Relaxed structures from a DFT study of the aqueous cleavage of the Ga-P bond of Ga(OH)2(H2O)-PH2 (a cluster model of GaP) by HF; 3 further explicit waters

They can include metastable forms and fragments. Learned potentials proposed many of the starting structures.

The reactants' complex (1 F, 1 Ga, 13 H, 6 O and 1 P atoms, singlet), relaxed in B3LYP-D4 in a continuum of water:
22
pbc="F F F"
O 0.751 -1.59 -0.194
Ga -0.781 -0.712 0.587
O -0.102 -0.291 2.258
O -0.769 0.989 -0.405
P -2.765 -1.824 0.111
F 0.745 -1.644 -2.548
O 1.491 2.269 -0.1
O 2.227 1.021 2.177
O -0.895 0.359 -2.95
H 0.772 -1.621 -1.341
H -0.777 0.045 2.866
H -0.872 0.817 -1.395
H 0.084 1.523 -0.291
H -3.558 -0.894 0.839
H -2.634 -2.73 1.199
H 1.599 -1.237 0.12
H 1.851 1.865 0.735
H 1.394 3.215 0.09
H 1.379 0.504 2.268
H 2.925 0.356 2.077
H -0.302 -0.438 -2.896
H -1.765 0.017 -3.209

The products' complex (1 F, 1 Ga, 13 H, 6 O and 1 P atoms, singlet), relaxed in B3LYP-D4 in a continuum of water:
22
pbc="F F F"
O 0.366 1.009 0.721
Ga -0.734 -0.454 1.346
O -2.148 0.169 2.313
O 0.483 -1.501 2.228
P -1.854 2.877 -0.848
F -1.296 -1.251 -0.218
O 0.232 -0.96 -2.442
O 2.824 -1.87 0.921
O 2.166 0.12 -0.824
H -0.169 1.691 0.246
H -2.764 0.672 1.757
H 0.087 -2.288 2.632
H 1.966 -1.812 1.42
H -2.065 2.67 -2.234
H -3.185 2.597 -0.449
H 0.405 -1.828 -2.836
H 2.829 -2.756 0.527
H -0.366 -1.137 -1.682
H 2.502 -0.632 -0.27
H -1.996 4.286 -0.88
H 1.589 -0.308 -1.504
H 1.127 0.703 0.077

An intermediate (1 F, 1 Ga, 13 H, 6 O and 1 P atoms, singlet), relaxed in B3LYP-D4 in a continuum of water:
22
pbc="F F F"
O 0.018 -0.541 1.496
Ga 1.418 0.416 0.69
O 0.804 0.485 -1.165
O -1.412 1.865 -1.321
P 2.001 2.479 1.597
F 2.795 -0.784 0.471
O -0.626 -2.839 0.256
O 0.236 -1.88 -2.12
O -2.344 0.657 0.913
H 0.122 -0.598 2.459
H -0.027 1.052 -1.277
H -1.844 1.489 -0.507
H -1.277 2.806 -1.13
H 0.788 3.088 1.171
H 2.734 2.884 0.447
H -0.058 -2.341 -1.289
H -0.371 -2.036 0.786
H -0.097 -3.565 0.622
H 1.03 -2.354 -2.412
H 0.606 -0.423 -1.569
H -2.989 -0.039 0.719
H -1.509 0.179 1.161

An intermediate (1 F, 1 Ga, 13 H, 6 O and 1 P atoms, singlet), relaxed in B3LYP-D4 in a continuum of water:
22
pbc="F F F"
O 0.687 1.604 0.377
Ga -0.804 0.576 0.786
O -1.945 0.833 2.214
O 0.358 -0.624 1.954
P -2.371 1.91 -0.943
F -1.186 -0.827 -0.38
O 0.309 -2.959 -1.039
O 2.219 -1.854 0.617
O 2.931 0.495 -0.594
H 0.472 2.421 -0.095
H -2.71 1.382 1.994
H -0.147 -1.282 2.458
H 1.095 -1.131 1.468
H -1.929 1.934 -2.282
H -3.661 1.372 -1.134
H 0.486 -2.929 -1.992
H 1.656 -2.334 -0.036
H -0.279 -2.19 -0.862
H 2.573 -1.074 0.118
H -2.709 3.271 -0.784
H 2.86 0.467 -1.56
H 2.094 0.939 -0.285
